Relaxed structures: Bi(0001) on PbWO4(001) (scheelite structure)

The metal film is strained to fit the substrate, and the learned potential PET-MAD placed it. DFT then relaxed the substrate's upper half and the film's two nearest planes, with the rest of the film rigid.

The substrate's slab alone (80 O, 20 Pb and 20 W atoms), relaxed in r2SCAN+rVV10:
120
Lattice="5.4524 5.4524 0 -10.9047 16.3571 0 0 0 34.6976" pbc="T T F"
O -0.926 1.806 5.535
O 0.745 4.11 5.5
O -0.926 7.258 5.535
O -4.708 9.562 5.5
O 0.745 9.562 5.5
O -6.378 12.71 5.535
O -0.926 12.71 5.535
O -4.708 15.014 5.5
O -6.378 18.163 5.535
O -4.708 20.467 5.5
W 0.048 2.879 6.525
Pb -2.641 5.586 6.462
Pb 2.811 5.586 6.462
W -5.404 8.331 6.525
W 0.048 8.331 6.525
Pb -2.641 11.039 6.462
W -5.404 13.783 6.525
Pb -8.093 16.491 6.462
Pb -2.641 16.491 6.462
W -5.404 19.236 6.525
O 1.441 1.945 7.264
O -4.011 7.397 7.264
O 1.441 7.397 7.264
O -4.011 12.85 7.264
O -4.011 18.302 7.264
O -1.116 3.741 7.633
O -1.116 9.194 7.633
O -6.568 14.646 7.633
O -1.116 14.646 7.633
O -6.568 20.098 7.633
O -1.188 6.348 8.341
O 4.264 6.348 8.341
O -6.641 11.8 8.341
O -1.188 11.8 8.341
O -6.641 17.252 8.341
O 1.381 4.74 8.387
O -4.071 10.192 8.387
O 1.381 10.192 8.387
O -9.524 15.645 8.387
O -4.071 15.645 8.387
W 0.021 5.448 9.331
W -5.432 10.901 9.331
W 0.021 10.901 9.331
W -10.884 16.353 9.331
W -5.432 16.353 9.331
Pb -2.675 8.217 9.351
Pb 2.777 8.217 9.351
Pb -8.128 13.67 9.351
Pb -2.675 13.67 9.351
Pb -8.128 19.122 9.351
O 0.785 1.264 10.332
O -0.785 4.189 10.332
O 0.785 6.716 10.332
O -6.237 9.641 10.332
O -0.785 9.641 10.332
O -4.668 12.168 10.332
O 0.785 12.168 10.332
O -6.237 15.093 10.332
O -4.668 17.621 10.332
O -6.237 20.546 10.332
O 1.969 4.249 11.367
O -3.483 9.699 11.368
O 1.968 9.699 11.366
O -8.936 15.15 11.367
O -3.485 15.151 11.367
O -7.436 17.58 11.449
O -1.984 6.673 11.45
O 3.471 6.672 11.453
O -7.438 12.121 11.453
O -1.982 12.127 11.452
Pb 0.053 2.759 12.338
Pb -5.397 8.211 12.339
Pb 0.053 8.211 12.337
Pb -5.402 13.663 12.338
Pb -5.397 19.114 12.338
W -2.723 5.426 12.465
W 2.731 5.427 12.469
W -2.722 10.88 12.467
W -8.176 16.333 12.464
W -2.724 16.329 12.47
O -1.32 4.702 13.359
O 4.132 4.699 13.365
O -3.955 6.368 13.411
O 1.499 6.37 13.415
O -6.77 10.155 13.363
O -1.323 10.152 13.362
O -3.957 11.818 13.413
O -6.776 15.607 13.359
O -9.409 17.271 13.412
O -3.955 17.276 13.413
O 1.648 3.778 14.017
O -3.809 9.227 14.028
O 1.643 9.234 14.017
O -9.266 14.684 14.027
O -3.801 14.688 14.007
O -1.292 7.372 14.439
O 4.156 7.375 14.432
O -6.749 12.831 14.437
O -1.294 12.824 14.432
O -6.742 18.275 14.438
W -2.676 13.794 15.146
Pb 0.089 0.133 15.244
W 2.78 2.891 15.152
Pb 0.081 5.589 15.25
W -2.675 8.338 15.159
W 2.772 8.338 15.151
Pb -5.369 11.04 15.247
Pb 0.086 11.037 15.247
W -8.135 13.791 15.158
Pb -5.372 16.496 15.249
O 1.777 1.855 16.145
O -3.678 7.298 16.15
O 1.766 7.302 16.142
O -3.682 12.761 16.139
O -3.686 18.204 16.149
O -1.986 4.097 16.191
O 3.473 4.103 16.195
O -1.979 9.55 16.198
O -7.439 15.006 16.194
O -1.984 15.004 16.19

The substrate's slab alone (80 O, 20 Pb and 20 W atoms), relaxed in r2SCAN+rVV10:
120
Lattice="5.4524 5.4524 0 -10.9047 16.3571 0 0 0 34.6976" pbc="T T F"
O -0.926 1.806 5.535
O 0.745 4.11 5.5
O -0.926 7.258 5.535
O -4.708 9.562 5.5
O 0.745 9.562 5.5
O -6.378 12.71 5.535
O -0.926 12.71 5.535
O -4.708 15.014 5.5
O -6.378 18.163 5.535
O -4.708 20.467 5.5
W 0.048 2.879 6.525
Pb -2.641 5.586 6.462
Pb 2.811 5.586 6.462
W -5.404 8.331 6.525
W 0.048 8.331 6.525
Pb -2.641 11.039 6.462
W -5.404 13.783 6.525
Pb -8.093 16.491 6.462
Pb -2.641 16.491 6.462
W -5.404 19.236 6.525
O 1.441 1.945 7.264
O -4.011 7.397 7.264
O 1.441 7.397 7.264
O -4.011 12.85 7.264
O -4.011 18.302 7.264
O -1.116 3.741 7.633
O -1.116 9.194 7.633
O -6.568 14.646 7.633
O -1.116 14.646 7.633
O -6.568 20.098 7.633
O -1.188 6.348 8.341
O 4.264 6.348 8.341
O -6.641 11.8 8.341
O -1.188 11.8 8.341
O -6.641 17.252 8.341
O 1.381 4.74 8.387
O -4.071 10.192 8.387
O 1.381 10.192 8.387
O -9.524 15.645 8.387
O -4.071 15.645 8.387
W 0.021 5.448 9.331
W -5.432 10.901 9.331
W 0.021 10.901 9.331
W -10.884 16.353 9.331
W -5.432 16.353 9.331
Pb -2.675 8.217 9.351
Pb 2.777 8.217 9.351
Pb -8.128 13.67 9.351
Pb -2.675 13.67 9.351
Pb -8.128 19.122 9.351
O 0.785 1.264 10.332
O -0.785 4.189 10.332
O 0.785 6.716 10.332
O -6.237 9.641 10.332
O -0.785 9.641 10.332
O -4.668 12.168 10.332
O 0.785 12.168 10.332
O -6.237 15.093 10.332
O -4.668 17.621 10.332
O -6.237 20.546 10.332
O 1.965 4.238 11.387
O -1.979 6.665 11.445
O 3.474 6.665 11.445
O -3.488 9.691 11.387
O 1.965 9.691 11.387
O -7.431 12.118 11.445
O -1.979 12.118 11.445
O -8.94 15.143 11.387
O -3.488 15.143 11.387
O -7.431 17.57 11.445
Pb 0.038 2.748 12.35
Pb -5.415 8.201 12.35
Pb 0.038 8.201 12.35
Pb -5.415 13.653 12.35
Pb -5.415 19.106 12.35
W -2.727 5.43 12.467
W 2.726 5.43 12.467
W -2.727 10.882 12.467
W -8.179 16.335 12.467
W -2.727 16.335 12.467
O -1.356 4.669 13.376
O 4.097 4.669 13.376
O 1.477 6.35 13.409
O -3.976 6.35 13.409
O -1.356 10.121 13.376
O -3.976 11.802 13.409
O -6.808 15.573 13.376
O -1.356 15.573 13.377
O -9.428 17.255 13.409
O -3.976 17.255 13.409
O 1.581 3.751 14.092
O -3.871 9.204 14.092
O 1.581 9.204 14.092
O -9.324 14.656 14.092
O -3.871 14.656 14.092
O -1.336 7.336 14.386
O 4.117 7.336 14.386
O -6.788 12.788 14.386
O -1.336 12.788 14.386
O -6.788 18.241 14.386
W 2.762 2.847 15.162
W -2.69 8.299 15.162
W 2.762 8.299 15.162
W -8.143 13.751 15.162
W -2.69 13.751 15.162
Pb 0.061 0.1 15.258
Pb 0.061 5.552 15.258
Pb -5.391 11.004 15.258
Pb 0.061 11.004 15.258
Pb -5.391 16.457 15.258
O -1.951 4.034 16.206
O 3.501 4.034 16.206
O -3.647 7.234 16.169
O 1.806 7.234 16.169
O -1.951 9.487 16.206
O -3.647 12.686 16.169
O -7.404 14.939 16.206
O -1.951 14.939 16.206
O -9.099 18.139 16.169
O -3.647 18.139 16.169

The strained film alone (54 Bi atoms), relaxed in r2SCAN+rVV10:
54
Lattice="5.4524 5.4524 0 -10.9047 16.3571 0 0 0 34.6976" pbc="T T F"
Bi -0.588 0.931 17.844
Bi 0.624 5.172 17.844
Bi -2.405 8.201 17.844
Bi 1.836 9.413 17.844
Bi -5.434 11.23 17.844
Bi -1.193 12.442 17.844
Bi -8.463 14.259 17.844
Bi -4.223 15.471 17.844
Bi -7.252 18.5 17.844
Bi -1.174 3.375 19.522
Bi 3.067 4.587 19.522
Bi -4.203 6.404 19.522
Bi 0.038 7.616 19.522
Bi -2.991 10.645 19.522
Bi -6.02 13.674 19.522
Bi -1.78 14.886 19.522
Bi -9.049 16.703 19.522
Bi -4.809 17.915 19.522
Bi 1.33 2.845 22.197
Bi -1.699 5.875 22.197
Bi 2.542 7.086 22.197
Bi -4.728 8.904 22.197
Bi -0.487 10.115 22.197
Bi -7.757 11.933 22.197
Bi -3.516 13.144 22.197
Bi -6.546 16.173 22.197
Bi -5.334 20.414 22.197
Bi -0.487 1.028 23.81
Bi 0.724 5.269 23.81
Bi -2.305 8.298 23.81
Bi 1.936 9.509 23.81
Bi -5.334 11.327 23.81
Bi -1.093 12.539 23.81
Bi -8.363 14.356 23.81
Bi -4.122 15.568 23.81
Bi -7.151 18.597 23.81
Bi -1.093 3.451 26.208
Bi 3.148 4.663 26.208
Bi -4.122 6.48 26.208
Bi 0.118 7.692 26.208
Bi -2.911 10.721 26.208
Bi -5.94 13.75 26.208
Bi -1.699 14.962 26.208
Bi -8.969 16.779 26.208
Bi -4.728 17.991 26.208
Bi 1.33 2.845 27.821
Bi -1.699 5.875 27.821
Bi 2.542 7.086 27.821
Bi -4.728 8.904 27.821
Bi -0.487 10.115 27.821
Bi -7.757 11.933 27.821
Bi -3.516 13.144 27.821
Bi -6.546 16.173 27.821
Bi -5.334 20.414 27.821
